Relaxed surfaces of Zr9Mo4O3 (P63/mmc)

Miller indices refer to the conventional cell with roughly a = 8.5 Å, c = 8.5 Å. A slab's termination, or an adsorbate's site, needn't be the most stable one. Unless it was free, the lattice is the bulk crystal's, which may come from another functional.

A (10-10) slab (16 Mo, 12 O and 36 Zr atoms), relaxed in RPBE with the first 32 atoms held:
64
Lattice="8.5773 0 0 0 8.7206 0 0 0 29.7676" pbc="T T F"
O 0 0 11.625
O 4.289 0 11.625
Mo 0 4.36 11.625
Mo 4.289 4.36 11.625
Zr 2.144 0 12.323
Mo 2.144 2.95 12.439
Mo 2.144 5.771 12.439
Zr 4.821 1.684 13.17
Zr 8.045 1.684 13.17
Zr 4.821 7.037 13.17
Zr 8.045 7.037 13.17
Mo 6.433 4.36 13.254
Zr 0.532 4.36 14.715
Zr 3.756 4.36 14.715
Zr 2.144 1.576 15.052
Zr 2.144 7.145 15.052
O 0 2.18 15.401
O 4.289 2.18 15.401
O 0 6.54 15.401
O 4.289 6.54 15.401
Zr 6.433 2.784 15.75
Zr 6.433 5.936 15.75
Zr 4.821 0 16.087
Zr 8.045 0 16.087
Mo 2.144 0 17.548
Zr 0.532 2.676 17.632
Zr 3.756 2.676 17.632
Zr 0.532 6.044 17.632
Zr 3.756 6.044 17.632
Mo 6.433 1.411 18.363
Mo 6.433 7.31 18.363
Zr 6.433 4.36 18.48
Zr 2.144 2.79 7.669
Zr 2.144 5.931 7.669
O 4.3 2.315 7.918
O 8.566 2.315 7.918
O 4.3 6.406 7.918
O 8.566 6.406 7.918
Zr 6.433 1.678 8.251
Zr 6.433 7.042 8.251
Zr 4.76 4.36 8.573
Zr 8.106 4.36 8.573
Mo 2.144 4.36 9.978
Zr 0.497 1.679 10.085
Zr 3.791 1.679 10.085
Zr 0.497 7.041 10.085
Zr 3.791 7.041 10.085
Mo 6.433 2.958 10.78
Mo 6.433 5.763 10.78
Zr 6.433 0 10.886
Mo 0.022 0 19.135
Mo 4.267 0 19.135
O 0.008 4.36 19.201
O 4.281 4.36 19.201
Zr 2.144 4.36 19.897
Mo 2.144 1.455 20.034
Mo 2.144 7.265 20.034
Zr 4.839 2.592 20.635
Zr 8.027 2.592 20.635
Zr 4.839 6.129 20.635
Zr 8.027 6.129 20.635
Mo 6.433 0 20.787
Zr 0.517 0 21.986
Zr 3.771 0 21.986

A (10-10) slab (16 Mo, 12 O and 36 Zr atoms), relaxed in RPBE with the first 32 atoms held:
64
Lattice="8.5773 0 0 0 8.7206 0 0 0 29.7676" pbc="T T F"
Zr 2.144 2.79 6.419
Zr 2.144 5.931 6.419
O 4.3 2.315 6.668
O 8.566 2.315 6.668
O 4.3 6.406 6.668
O 8.566 6.406 6.668
Zr 6.433 1.678 7.001
Zr 6.433 7.042 7.001
Zr 4.76 4.36 7.323
Zr 8.106 4.36 7.323
Mo 2.144 4.36 8.728
Zr 0.497 1.679 8.835
Zr 3.791 1.679 8.835
Zr 0.497 7.041 8.835
Zr 3.791 7.041 8.835
Mo 6.433 2.958 9.53
Mo 6.433 5.763 9.53
Zr 6.433 0 9.636
O 0 0 10.375
O 4.289 0 10.375
Mo 0 4.36 10.375
Mo 4.289 4.36 10.375
Zr 2.144 0 11.073
Mo 2.144 2.95 11.189
Mo 2.144 5.771 11.189
Zr 4.821 1.684 11.92
Zr 8.045 1.684 11.92
Zr 4.821 7.037 11.92
Zr 8.045 7.037 11.92
Mo 6.433 4.36 12.004
Zr 0.532 4.36 13.465
Zr 3.756 4.36 13.465
Zr 2.144 1.576 13.807
Zr 2.144 7.145 13.807
O 0 2.187 14.149
O 4.288 2.187 14.149
O 0 6.534 14.149
O 4.288 6.534 14.149
Zr 6.433 2.797 14.535
Zr 6.433 5.924 14.535
Zr 4.823 0 14.826
Zr 8.043 0 14.826
Mo 2.144 0 16.29
Zr 0.548 2.7 16.399
Zr 3.741 2.7 16.399
Zr 0.548 6.02 16.399
Zr 3.741 6.02 16.399
Mo 6.433 1.435 17.095
Mo 6.433 7.286 17.095
Zr 6.433 4.36 17.338
Mo 0.013 0 17.872
Mo 4.276 0 17.872
O 0.014 4.36 17.987
O 4.275 4.36 17.987
Zr 2.144 4.36 18.685
Mo 2.144 1.448 18.777
Mo 2.144 7.273 18.777
Zr 4.832 2.575 19.406
Zr 8.034 2.575 19.406
Zr 4.832 6.146 19.406
Zr 8.034 6.146 19.406
Mo 6.433 0 19.519
Zr 0.518 0 20.734
Zr 3.771 0 20.734

A (10-10) slab (16 Mo, 12 O and 36 Zr atoms), relaxed in RPBE with the first 32 atoms held:
64
Lattice="8.5773 0 0 0 8.7206 0 0 0 29.7676" pbc="T T F"
Zr 0.517 0 6.532
Zr 3.771 0 6.532
Mo 6.433 0 7.731
Zr 4.839 2.592 7.883
Zr 8.027 2.592 7.883
Zr 4.839 6.129 7.883
Zr 8.027 6.129 7.883
Mo 2.144 1.455 8.483
Mo 2.144 7.265 8.483
Zr 2.144 4.36 8.621
O 0.008 4.36 9.316
O 4.281 4.36 9.316
Mo 0.022 0 9.383
Mo 4.267 0 9.383
Zr 6.433 4.36 10.038
Mo 6.433 1.411 10.155
Mo 6.433 7.31 10.155
Zr 0.532 2.676 10.886
Zr 3.756 2.676 10.886
Zr 0.532 6.044 10.886
Zr 3.756 6.044 10.886
Mo 2.144 0 10.969
Zr 4.821 0 12.431
Zr 8.045 0 12.431
Zr 6.433 2.784 12.768
Zr 6.433 5.936 12.768
O 0 2.18 13.117
O 4.289 2.18 13.117
O 0 6.54 13.117
O 4.289 6.54 13.117
Zr 2.144 1.576 13.465
Zr 2.144 7.145 13.465
Zr 0.527 4.36 13.806
Zr 3.762 4.36 13.806
Zr 4.824 1.674 15.346
Zr 8.042 1.674 15.346
Mo 6.433 4.36 15.261
Zr 4.824 7.047 15.346
Zr 8.042 7.047 15.346
Mo 2.144 2.949 16.092
Mo 2.144 5.771 16.092
Zr 2.144 0 16.221
O 4.292 0 16.89
O 8.574 0 16.89
Mo 0.002 4.36 16.877
Mo 4.287 4.36 16.877
Zr 6.433 0 17.633
Mo 6.433 2.959 17.733
Mo 6.433 5.761 17.733
Zr 0.494 1.681 18.433
Zr 3.795 1.681 18.433
Zr 0.494 7.039 18.433
Zr 3.795 7.039 18.433
Mo 2.144 4.36 18.541
Zr 4.759 4.36 19.94
Zr 8.107 4.36 19.94
Zr 6.433 1.682 20.266
Zr 6.433 7.039 20.266
O 4.301 2.315 20.599
O 8.565 2.315 20.599
O 4.301 6.406 20.599
O 8.565 6.406 20.599
Zr 2.144 2.791 20.847
Zr 2.144 5.93 20.847

A (10-10) slab with H added as an adsorbate (1 H, 16 Mo, 12 O and 36 Zr atoms), relaxed in RPBE with the first 32 atoms held:
65
Lattice="8.5773 0 0 0 8.7206 0 0 0 29.7676" pbc="T T F"
Zr 2.144 2.79 6.419
Zr 2.144 5.931 6.419
O 4.3 2.315 6.668
O 8.566 2.315 6.668
O 4.3 6.406 6.668
O 8.566 6.406 6.668
Zr 6.433 1.678 7.001
Zr 6.433 7.042 7.001
Zr 4.76 4.36 7.323
Zr 8.106 4.36 7.323
Mo 2.144 4.36 8.728
Zr 0.497 1.679 8.835
Zr 3.791 1.679 8.835
Zr 0.497 7.041 8.835
Zr 3.791 7.041 8.835
Mo 6.433 2.958 9.53
Mo 6.433 5.763 9.53
Zr 6.433 0 9.636
O 0 0 10.375
O 4.289 0 10.375
Mo 0 4.36 10.375
Mo 4.289 4.36 10.375
Zr 2.144 0 11.073
Mo 2.144 2.95 11.189
Mo 2.144 5.771 11.189
Zr 4.821 1.684 11.92
Zr 8.045 1.684 11.92
Zr 4.821 7.037 11.92
Zr 8.045 7.037 11.92
Mo 6.433 4.36 12.004
Zr 0.532 4.36 13.465
Zr 3.756 4.36 13.465
Zr 2.143 1.573 13.809
Zr 2.143 7.148 13.809
O 4.287 2.187 14.15
O 8.576 2.188 14.149
O 8.576 6.533 14.149
O 4.287 6.534 14.15
Zr 6.432 2.797 14.534
Zr 6.432 5.924 14.534
Zr 4.819 0 14.824
Zr 8.044 0 14.826
Mo 2.141 0.001 16.277
Zr 0.547 2.701 16.401
Zr 3.727 2.704 16.404
Zr 0.547 6.021 16.401
Zr 3.727 6.018 16.405
Mo 6.43 1.436 17.087
Mo 6.43 7.285 17.087
Zr 6.419 4.361 17.316
Mo 4.285 0.001 17.865
Mo 8.575 0.001 17.877
O 8.571 4.361 17.898
O 4.241 4.361 17.993
Mo 2.139 1.441 18.748
Mo 2.139 7.283 18.749
Zr 2.117 4.361 18.766
Zr 4.851 2.574 19.397
Zr 8.063 2.629 19.428
Zr 4.852 6.149 19.397
Zr 8.063 6.092 19.429
Mo 6.446 0 19.51
H 0.502 4.359 20.296
Zr 0.533 0.001 20.722
Zr 3.785 0 20.722

A (10-10) slab with H added as an adsorbate (1 H, 16 Mo, 12 O and 36 Zr atoms), relaxed in RPBE with the first 32 atoms held:
65
Lattice="8.5773 0 0 0 8.7206 0 0 0 29.7676" pbc="T T F"
Zr 2.144 2.79 6.419
Zr 2.144 5.931 6.419
O 4.3 2.315 6.668
O 8.566 2.315 6.668
O 4.3 6.406 6.668
O 8.566 6.406 6.668
Zr 6.433 1.678 7.001
Zr 6.433 7.042 7.001
Zr 4.76 4.36 7.323
Zr 8.106 4.36 7.323
Mo 2.144 4.36 8.728
Zr 0.497 1.679 8.835
Zr 3.791 1.679 8.835
Zr 0.497 7.041 8.835
Zr 3.791 7.041 8.835
Mo 6.433 2.958 9.53
Mo 6.433 5.763 9.53
Zr 6.433 0 9.636
O 0 0 10.375
O 4.289 0 10.375
Mo 0 4.36 10.375
Mo 4.289 4.36 10.375
Zr 2.144 0 11.073
Mo 2.144 2.95 11.189
Mo 2.144 5.771 11.189
Zr 4.821 1.684 11.92
Zr 8.045 1.684 11.92
Zr 4.821 7.037 11.92
Zr 8.045 7.037 11.92
Mo 6.433 4.36 12.004
Zr 0.532 4.36 13.465
Zr 3.756 4.36 13.465
Zr 2.144 1.577 13.805
Zr 2.147 7.145 13.805
O 4.288 2.187 14.148
O 8.576 2.185 14.149
O 0 6.535 14.148
O 4.293 6.536 14.15
Zr 6.432 2.797 14.537
Zr 6.434 5.925 14.535
Zr 4.822 0.003 14.828
Zr 8.046 0 14.824
Mo 2.15 8.713 16.277
Zr 0.546 2.706 16.394
Zr 3.735 2.708 16.391
Zr 0.557 6.01 16.39
Zr 3.744 6.016 16.4
Mo 6.436 1.432 17.105
Mo 6.437 7.295 17.104
Zr 6.431 4.361 17.337
Mo 4.266 0.002 17.871
Mo 0.013 8.717 17.862
O 0.02 4.354 17.987
O 4.276 4.36 17.989
Zr 2.153 4.353 18.692
Mo 2.133 1.444 18.756
Mo 2.143 7.269 18.772
Zr 4.838 2.575 19.403
Zr 8.022 2.568 19.397
Zr 4.829 6.145 19.407
Zr 8.065 6.15 19.37
Mo 6.428 8.712 19.57
Zr 0.51 0.02 20.736
Zr 3.703 0.047 20.741
H 5.508 7.569 20.847

A (10-10) slab with H added as an adsorbate (1 H, 16 Mo, 12 O and 36 Zr atoms), relaxed in RPBE with the first 32 atoms held:
65
Lattice="8.5773 0 0 0 8.7206 0 0 0 29.7676" pbc="T T F"
Zr 2.144 2.79 6.419
Zr 2.144 5.931 6.419
O 4.3 2.315 6.668
O 8.566 2.315 6.668
O 4.3 6.406 6.668
O 8.566 6.406 6.668
Zr 6.433 1.678 7.001
Zr 6.433 7.042 7.001
Zr 4.76 4.36 7.323
Zr 8.106 4.36 7.323
Mo 2.144 4.36 8.728
Zr 0.497 1.679 8.835
Zr 3.791 1.679 8.835
Zr 0.497 7.041 8.835
Zr 3.791 7.041 8.835
Mo 6.433 2.958 9.53
Mo 6.433 5.763 9.53
Zr 6.433 0 9.636
O 0 0 10.375
O 4.289 0 10.375
Mo 0 4.36 10.375
Mo 4.289 4.36 10.375
Zr 2.144 0 11.073
Mo 2.144 2.95 11.189
Mo 2.144 5.771 11.189
Zr 4.821 1.684 11.92
Zr 8.045 1.684 11.92
Zr 4.821 7.037 11.92
Zr 8.045 7.037 11.92
Mo 6.433 4.36 12.004
Zr 0.532 4.36 13.465
Zr 3.756 4.36 13.465
Zr 2.144 1.57 13.81
Zr 2.144 7.15 13.81
O -0.001 2.185 14.15
O 4.289 2.185 14.15
O -0.001 6.535 14.15
O 4.289 6.535 14.15
Zr 6.433 2.802 14.524
Zr 6.433 5.919 14.524
Zr 4.83 0 14.817
Zr 8.036 0 14.817
Mo 2.144 0 16.307
Zr 0.551 2.695 16.396
Zr 3.737 2.695 16.396
Zr 0.551 6.026 16.396
Zr 3.737 6.026 16.396
Mo 6.433 1.426 17.104
Mo 6.433 7.295 17.104
Zr 6.433 4.36 17.332
Mo 4.294 0 17.883
Mo 8.572 0 17.883
O 0.019 4.36 17.979
O 4.269 4.36 17.979
Zr 2.144 4.36 18.676
Mo 2.144 1.43 18.809
Mo 2.144 7.29 18.809
Zr 4.825 2.58 19.386
Zr 8.041 2.58 19.386
Zr 4.825 6.141 19.386
Zr 8.041 6.141 19.386
Mo 6.433 0 19.622
Zr 0.43 0 20.778
Zr 3.859 0 20.778
H 6.433 0 21.456

A (10-10) slab with N added as an adsorbate (16 Mo, 1 N, 12 O and 36 Zr atoms), relaxed in RPBE with the first 32 atoms held:
65
Lattice="8.5773 0 0 0 8.7206 0 0 0 29.7676" pbc="T T F"
Zr 2.144 2.79 6.419
Zr 2.144 5.931 6.419
O 4.3 2.315 6.668
O 8.566 2.315 6.668
O 4.3 6.406 6.668
O 8.566 6.406 6.668
Zr 6.433 1.678 7.001
Zr 6.433 7.042 7.001
Zr 4.76 4.36 7.323
Zr 8.106 4.36 7.323
Mo 2.144 4.36 8.728
Zr 0.497 1.679 8.835
Zr 3.791 1.679 8.835
Zr 0.497 7.041 8.835
Zr 3.791 7.041 8.835
Mo 6.433 2.958 9.53
Mo 6.433 5.763 9.53
Zr 6.433 0 9.636
O 0 0 10.375
O 4.289 0 10.375
Mo 0 4.36 10.375
Mo 4.289 4.36 10.375
Zr 2.144 0 11.073
Mo 2.144 2.95 11.189
Mo 2.144 5.771 11.189
Zr 4.821 1.684 11.92
Zr 8.045 1.684 11.92
Zr 4.821 7.037 11.92
Zr 8.045 7.037 11.92
Mo 6.433 4.36 12.004
Zr 0.532 4.36 13.465
Zr 3.756 4.36 13.465
Zr 2.144 1.568 13.809
Zr 2.144 7.153 13.809
O 0.003 2.188 14.151
O 4.285 2.188 14.151
O 0.003 6.533 14.151
O 4.285 6.533 14.151
Zr 6.433 2.786 14.529
Zr 6.433 5.935 14.529
Zr 4.824 0 14.834
Zr 8.041 0 14.835
Mo 2.144 0.001 16.304
Zr 0.554 2.698 16.402
Zr 3.734 2.698 16.402
Zr 0.554 6.024 16.402
Zr 3.734 6.025 16.402
Mo 6.433 1.436 17.093
Mo 6.433 7.286 17.093
Zr 6.433 4.361 17.334
Mo 0.003 0.001 17.896
Mo 4.285 0.001 17.896
O 0.064 4.36 17.921
O 4.224 4.36 17.92
Zr 2.144 4.361 18.721
Mo 2.144 1.461 18.776
Mo 2.144 7.262 18.778
Zr 4.907 2.668 19.427
Zr 7.959 2.667 19.427
Zr 4.907 6.055 19.428
Zr 7.958 6.054 19.428
Mo 6.433 0 19.51
N 6.433 4.362 19.682
Zr 0.532 0 20.708
Zr 3.757 0 20.709

A (10-10) slab with N added as an adsorbate (16 Mo, 1 N, 12 O and 36 Zr atoms), relaxed in RPBE with the first 32 atoms held:
65
Lattice="8.5773 0 0 0 8.7206 0 0 0 29.7676" pbc="T T F"
Zr 0.517 0 6.532
Zr 3.771 0 6.532
Mo 6.433 0 7.731
Zr 4.839 2.592 7.883
Zr 8.027 2.592 7.883
Zr 4.839 6.129 7.883
Zr 8.027 6.129 7.883
Mo 2.144 1.455 8.483
Mo 2.144 7.265 8.483
Zr 2.144 4.36 8.621
O 0.008 4.36 9.316
O 4.281 4.36 9.316
Mo 0.022 0 9.383
Mo 4.267 0 9.383
Zr 6.433 4.36 10.038
Mo 6.433 1.411 10.155
Mo 6.433 7.31 10.155
Zr 0.532 2.676 10.886
Zr 3.756 2.676 10.886
Zr 0.532 6.044 10.886
Zr 3.756 6.044 10.886
Mo 2.144 0 10.969
Zr 4.821 0 12.431
Zr 8.045 0 12.431
Zr 6.433 2.784 12.768
Zr 6.433 5.936 12.768
O 0 2.18 13.117
O 4.289 2.18 13.117
O 0 6.54 13.117
O 4.289 6.54 13.117
Zr 2.144 1.576 13.465
Zr 2.144 7.145 13.465
Zr 0.535 4.36 13.797
Zr 3.753 4.36 13.805
Mo 6.431 4.36 15.248
Zr 8.048 1.685 15.342
Zr 8.048 7.036 15.342
Zr 4.818 1.684 15.351
Zr 4.818 7.037 15.351
Mo 2.146 2.95 16.104
Mo 2.146 5.771 16.104
Zr 2.145 0 16.246
O 4.281 0 16.816
O 8.561 0 16.87
Mo 0.005 4.36 16.87
Mo 4.283 4.36 16.888
Zr 6.434 0 17.61
Mo 6.441 2.974 17.731
Mo 6.441 5.746 17.731
Zr 0.464 1.681 18.445
Zr 0.464 7.039 18.445
Zr 3.845 1.624 18.512
Zr 3.845 7.096 18.512
Mo 2.146 4.36 18.55
N 5.128 0 19.436
Zr 8.1 4.36 19.936
Zr 4.752 4.36 19.954
Zr 6.393 1.611 20.282
Zr 6.393 7.109 20.282
O 8.545 2.32 20.602
O 8.545 6.401 20.602
O 4.263 2.385 20.679
O 4.263 6.335 20.679
Zr 2.125 2.805 20.857
Zr 2.125 5.916 20.857

A (10-10) slab with OH added as an adsorbate (1 H, 16 Mo, 13 O and 36 Zr atoms), relaxed in RPBE with the first 32 atoms held:
66
Lattice="8.5773 0 0 0 8.7206 0 0 0 29.7676" pbc="T T F"
Zr 2.144 2.79 6.419
Zr 2.144 5.931 6.419
O 4.3 2.315 6.668
O 8.566 2.315 6.668
O 4.3 6.406 6.668
O 8.566 6.406 6.668
Zr 6.433 1.678 7.001
Zr 6.433 7.042 7.001
Zr 4.76 4.36 7.323
Zr 8.106 4.36 7.323
Mo 2.144 4.36 8.728
Zr 0.497 1.679 8.835
Zr 3.791 1.679 8.835
Zr 0.497 7.041 8.835
Zr 3.791 7.041 8.835
Mo 6.433 2.958 9.53
Mo 6.433 5.763 9.53
Zr 6.433 0 9.636
O 0 0 10.375
O 4.289 0 10.375
Mo 0 4.36 10.375
Mo 4.289 4.36 10.375
Zr 2.144 0 11.073
Mo 2.144 2.95 11.189
Mo 2.144 5.771 11.189
Zr 4.821 1.684 11.92
Zr 8.045 1.684 11.92
Zr 4.821 7.037 11.92
Zr 8.045 7.037 11.92
Mo 6.433 4.36 12.004
Zr 0.532 4.36 13.465
Zr 3.756 4.36 13.465
Zr 2.143 1.574 13.81
Zr 2.143 7.147 13.81
O 4.289 2.187 14.149
O 4.289 6.533 14.149
O -0.001 2.189 14.152
O -0.001 6.531 14.152
Zr 6.434 2.8 14.536
Zr 6.434 5.921 14.537
Zr 4.822 0 14.822
Zr 8.047 0 14.822
Mo 2.142 0 16.266
Zr 0.549 2.703 16.41
Zr 3.727 2.705 16.397
Zr 0.549 6.017 16.411
Zr 3.727 6.016 16.398
Mo 6.426 1.434 17.091
Mo 6.426 7.287 17.09
Zr 6.415 4.36 17.328
O 8.569 4.361 17.934
Mo 4.283 8.719 17.863
Mo 8.569 8.719 17.863
O 4.228 4.361 17.982
Mo 2.137 1.434 18.722
Mo 2.136 7.288 18.724
Zr 2.136 4.359 18.798
Zr 4.831 2.572 19.399
Zr 8.042 2.588 19.441
Zr 4.833 6.147 19.401
Zr 8.042 6.131 19.442
Mo 6.424 8.718 19.525
O 0.467 4.358 20.468
Zr 0.518 8.72 20.714
Zr 3.751 8.718 20.72
H 0.834 4.35 21.366

A (10-10) slab with OH added as an adsorbate (1 H, 16 Mo, 13 O and 36 Zr atoms), relaxed in RPBE with the first 32 atoms held:
66
Lattice="8.5773 0 0 0 8.7206 0 0 0 29.7676" pbc="T T F"
Zr 2.144 2.79 6.419
Zr 2.144 5.931 6.419
O 4.3 2.315 6.668
O 8.566 2.315 6.668
O 4.3 6.406 6.668
O 8.566 6.406 6.668
Zr 6.433 1.678 7.001
Zr 6.433 7.042 7.001
Zr 4.76 4.36 7.323
Zr 8.106 4.36 7.323
Mo 2.144 4.36 8.728
Zr 0.497 1.679 8.835
Zr 3.791 1.679 8.835
Zr 0.497 7.041 8.835
Zr 3.791 7.041 8.835
Mo 6.433 2.958 9.53
Mo 6.433 5.763 9.53
Zr 6.433 0 9.636
O 0 0 10.375
O 4.289 0 10.375
Mo 0 4.36 10.375
Mo 4.289 4.36 10.375
Zr 2.144 0 11.073
Mo 2.144 2.95 11.189
Mo 2.144 5.771 11.189
Zr 4.821 1.684 11.92
Zr 8.045 1.684 11.92
Zr 4.821 7.037 11.92
Zr 8.045 7.037 11.92
Mo 6.433 4.36 12.004
Zr 0.532 4.36 13.465
Zr 3.756 4.36 13.465
Zr 2.144 1.572 13.807
Zr 2.144 7.149 13.806
O 0.001 2.188 14.148
O 4.288 2.188 14.149
O 0.001 6.533 14.148
O 4.288 6.533 14.148
Zr 6.433 2.797 14.537
Zr 6.433 5.923 14.536
Zr 4.828 0 14.823
Zr 8.038 0 14.823
Mo 2.144 0.001 16.285
Zr 0.545 2.696 16.399
Zr 3.745 2.696 16.4
Zr 0.544 6.023 16.397
Zr 3.745 6.023 16.397
Mo 6.433 1.431 17.089
Mo 6.433 7.29 17.088
Zr 6.433 4.36 17.341
Mo 0.015 0 17.888
Mo 4.274 0 17.888
O 0.016 4.36 17.981
O 4.273 4.36 17.981
Zr 2.145 4.36 18.683
Mo 2.145 1.434 18.781
Mo 2.145 7.286 18.768
Zr 4.83 2.571 19.416
Zr 8.037 2.571 19.416
Zr 4.827 6.153 19.413
Zr 8.04 6.153 19.413
Mo 6.433 0.002 19.496
Zr 0.589 0.001 20.821
Zr 3.7 0.001 20.822
O 2.145 8.689 22.393
H 2.144 8.165 23.21

A (10-10) slab with OH added as an adsorbate (1 H, 16 Mo, 13 O and 36 Zr atoms), relaxed in RPBE with the first 32 atoms held:
66
Lattice="8.5773 0 0 0 8.7206 0 0 0 29.7676" pbc="T T F"
Zr 0.517 0 6.532
Zr 3.771 0 6.532
Mo 6.433 0 7.731
Zr 4.839 2.592 7.883
Zr 8.027 2.592 7.883
Zr 4.839 6.129 7.883
Zr 8.027 6.129 7.883
Mo 2.144 1.455 8.483
Mo 2.144 7.265 8.483
Zr 2.144 4.36 8.621
O 0.008 4.36 9.316
O 4.281 4.36 9.316
Mo 0.022 0 9.383
Mo 4.267 0 9.383
Zr 6.433 4.36 10.038
Mo 6.433 1.411 10.155
Mo 6.433 7.31 10.155
Zr 0.532 2.676 10.886
Zr 3.756 2.676 10.886
Zr 0.532 6.044 10.886
Zr 3.756 6.044 10.886
Mo 2.144 0 10.969
Zr 4.821 0 12.431
Zr 8.045 0 12.431
Zr 6.433 2.784 12.768
Zr 6.433 5.936 12.768
O 0 2.18 13.117
O 4.289 2.18 13.117
O 0 6.54 13.117
O 4.289 6.54 13.117
Zr 2.144 1.576 13.465
Zr 2.144 7.145 13.465
Zr 0.528 4.36 13.804
Zr 3.761 4.36 13.805
Mo 6.433 4.36 15.237
Zr 4.826 1.67 15.346
Zr 8.04 1.67 15.346
Zr 4.826 7.05 15.346
Zr 8.04 7.05 15.346
Mo 2.144 2.951 16.091
Mo 2.144 5.769 16.091
Zr 2.144 0 16.241
O 4.293 0 16.9
O 8.573 0 16.9
Mo 4.289 4.36 16.875
Mo 8.576 4.36 16.875
Zr 6.433 0 17.659
Mo 6.433 2.973 17.704
Mo 6.432 5.747 17.704
Zr 0.472 1.69 18.441
Zr 3.816 1.69 18.441
Zr 0.473 7.03 18.441
Zr 3.816 7.03 18.441
Mo 2.144 4.36 18.538
Zr 4.785 4.36 19.953
Zr 8.081 4.36 19.952
Zr 6.433 1.638 20.371
Zr 6.433 7.082 20.371
O 4.295 2.315 20.604
O 8.568 2.315 20.604
O 4.295 6.405 20.604
O 8.568 6.406 20.604
Zr 2.144 2.799 20.839
Zr 2.144 5.921 20.839
O 6.423 0 21.841
H 6.385 0.002 22.81

A (10-10) slab with O added as an adsorbate (16 Mo, 13 O and 36 Zr atoms), relaxed in RPBE with the first 32 atoms held:
65
Lattice="8.5773 0 0 0 8.7206 0 0 0 29.7676" pbc="T T F"
Zr 2.144 2.79 6.419
Zr 2.144 5.931 6.419
O 4.3 2.315 6.668
O 8.566 2.315 6.668
O 4.3 6.406 6.668
O 8.566 6.406 6.668
Zr 6.433 1.678 7.001
Zr 6.433 7.042 7.001
Zr 4.76 4.36 7.323
Zr 8.106 4.36 7.323
Mo 2.144 4.36 8.728
Zr 0.497 1.679 8.835
Zr 3.791 1.679 8.835
Zr 0.497 7.041 8.835
Zr 3.791 7.041 8.835
Mo 6.433 2.958 9.53
Mo 6.433 5.763 9.53
Zr 6.433 0 9.636
O 0 0 10.375
O 4.289 0 10.375
Mo 0 4.36 10.375
Mo 4.289 4.36 10.375
Zr 2.144 0 11.073
Mo 2.144 2.95 11.189
Mo 2.144 5.771 11.189
Zr 4.821 1.684 11.92
Zr 8.045 1.684 11.92
Zr 4.821 7.037 11.92
Zr 8.045 7.037 11.92
Mo 6.433 4.36 12.004
Zr 0.532 4.36 13.465
Zr 3.756 4.36 13.465
Zr 2.144 1.57 13.809
Zr 2.144 7.15 13.811
O 0.002 2.187 14.153
O 4.286 2.187 14.153
O 0.002 6.532 14.153
O 4.286 6.532 14.153
Zr 6.433 2.79 14.531
Zr 6.433 5.931 14.531
Zr 4.824 8.72 14.831
Zr 8.042 8.72 14.831
Mo 2.144 -0.001 16.302
Zr 0.554 2.697 16.402
Zr 3.734 2.697 16.402
Zr 0.554 6.023 16.403
Zr 3.735 6.023 16.403
Mo 6.433 1.437 17.096
Mo 6.433 7.283 17.096
Zr 6.433 4.36 17.352
Mo 0.006 0 17.886
Mo 4.283 0 17.886
O 0.046 4.358 17.948
O 4.243 4.358 17.948
Zr 2.144 4.359 18.721
Mo 2.144 1.451 18.78
Mo 2.144 7.268 18.782
Zr 4.874 2.603 19.413
Zr 7.992 2.603 19.413
Zr 4.874 6.117 19.415
Zr 7.992 6.117 19.415
Mo 6.433 8.719 19.527
O 6.433 4.36 19.679
Zr 0.519 8.718 20.729
Zr 3.77 8.718 20.729

A (10-10) slab with S added as an adsorbate (16 Mo, 12 O, 1 S and 36 Zr atoms), relaxed in RPBE with the first 32 atoms held:
65
Lattice="8.5773 0 0 0 8.7206 0 0 0 29.7676" pbc="T T F"
Zr 2.144 2.79 6.419
Zr 2.144 5.931 6.419
O 4.3 2.315 6.668
O 8.566 2.315 6.668
O 4.3 6.406 6.668
O 8.566 6.406 6.668
Zr 6.433 1.678 7.001
Zr 6.433 7.042 7.001
Zr 4.76 4.36 7.323
Zr 8.106 4.36 7.323
Mo 2.144 4.36 8.728
Zr 0.497 1.679 8.835
Zr 3.791 1.679 8.835
Zr 0.497 7.041 8.835
Zr 3.791 7.041 8.835
Mo 6.433 2.958 9.53
Mo 6.433 5.763 9.53
Zr 6.433 0 9.636
O 0 0 10.375
O 4.289 0 10.375
Mo 0 4.36 10.375
Mo 4.289 4.36 10.375
Zr 2.144 0 11.073
Mo 2.144 2.95 11.189
Mo 2.144 5.771 11.189
Zr 4.821 1.684 11.92
Zr 8.045 1.684 11.92
Zr 4.821 7.037 11.92
Zr 8.045 7.037 11.92
Mo 6.433 4.36 12.004
Zr 0.532 4.36 13.465
Zr 3.756 4.36 13.465
Zr 2.144 1.573 13.81
Zr 2.144 7.148 13.81
O 0.001 2.19 14.151
O 4.288 2.19 14.151
O 0.001 6.53 14.152
O 4.287 6.53 14.152
Zr 6.433 2.802 14.543
Zr 6.433 5.919 14.542
Zr 4.831 0 14.819
Zr 8.035 0 14.819
Mo 2.144 0 16.281
Zr 0.543 2.7 16.4
Zr 3.746 2.7 16.4
Zr 0.543 6.019 16.402
Zr 3.746 6.019 16.402
Mo 6.433 1.429 17.094
Mo 6.433 7.289 17.091
Zr 6.433 4.358 17.429
Mo 0.017 8.717 17.86
Mo 4.272 8.717 17.86
O 0.037 4.358 17.974
O 4.252 4.358 17.974
Zr 2.144 4.357 18.674
Mo 2.144 1.434 18.765
Mo 2.144 7.281 18.769
Zr 4.805 2.526 19.44
Zr 8.061 2.526 19.44
Zr 4.806 6.192 19.439
Zr 8.059 6.192 19.439
Mo 6.433 8.717 19.502
S 6.433 4.358 20.421
Zr 0.53 8.716 20.739
Zr 3.759 8.716 20.739
